Relaxed crystal structures

Ba2UN3 (Cmme), relaxed in r2SCAN:
{"group": "Cmme", "cell": {"a": 6.174, "b": 13.693, "c": 6.047}, "sites": [["Ba", "8m", 0, 0.0981, 0.2392], ["U", "4g", 0, 0.25, 0.7507], ["N", "4e", 0.25, 0.25, 0], ["N", "8m", 0, 0.1061, 0.7305]]}

Ba2UN3 (C2/c), relaxed in r2SCAN:
{"group": "C2/c", "cell": {"a": 6.372, "b": 11.043, "c": 13.013, "beta": 99.19}, "sites": [["Ba", "8f", 0.2405, 0.0808, -0.0008], ["Ba", "4d", 0.25, 0.25, 0.5], ["Ba", "4e", 0, 0.0823, 0.25], ["U", "4e", 0, 0.4128, 0.25], ["U", "4e", 0, 0.747, 0.25], ["N", "8f", 0.1612, 0.2785, 0.1528], ["N", "8f", 0.0726, 0.588, 0.1554], ["N", "8f", 0.1594, 0.881, 0.1621]]}

Ba3RhO5 (Immm), relaxed in r2SCAN:
{"group": "Immm", "cell": {"a": 3.889, "b": 6.149, "c": 12.479}, "sites": [["Ba", "2a", 0, 0, 0], ["Ba", "4j", 0.5, 0, 0.2868], ["Rh", "2c", 0.5, 0.5, 0], ["O", "2d", 0.5, 0, 0.5], ["O", "8l", 0, 0.2362, 0.3816]]}

Ba4UN4 (C2/m), relaxed in r2SCAN:
{"group": "C2/m", "cell": {"a": 12.797, "b": 3.736, "c": 10.817, "beta": 111.45}, "sites": [["Ba", "4i", 0.2244, 0, 0.8368], ["Ba", "4i", 0.4244, 0, 0.6781], ["U", "2a", 0, 0, 0], ["N", "4i", 0.1237, 0, 0.1815], ["N", "4i", 0.4153, 0, 0.065]]}

Ba2UAs3 (C2/m), relaxed in r2SCAN:
{"group": "C2/m", "cell": {"a": 7.724, "b": 13.364, "c": 7.908, "beta": 109.16}, "sites": [["Ba", "2a", 0, 0, 0], ["Ba", "2d", 0, 0.5, 0.5], ["Ba", "4g", 0, 0.3402, 0], ["U", "4h", 0, 0.1676, 0.5], ["As", "4i", 0.1987, 0, 0.7055], ["As", "8j", 0.2442, 0.1853, 0.2915]]}

Ba2YAs3 (C2/m), relaxed in r2SCAN:
{"group": "C2/m", "cell": {"a": 7.768, "b": 13.547, "c": 7.876, "beta": 109.42}, "sites": [["Ba", "2a", 0, 0, 0], ["Ba", "2d", 0, 0.5, 0.5], ["Ba", "4g", 0, 0.3381, 0], ["Y", "4h", 0, 0.1686, 0.5], ["As", "4i", 0.2088, 0, 0.7148], ["As", "8j", 0.2454, 0.1803, 0.2833]]}
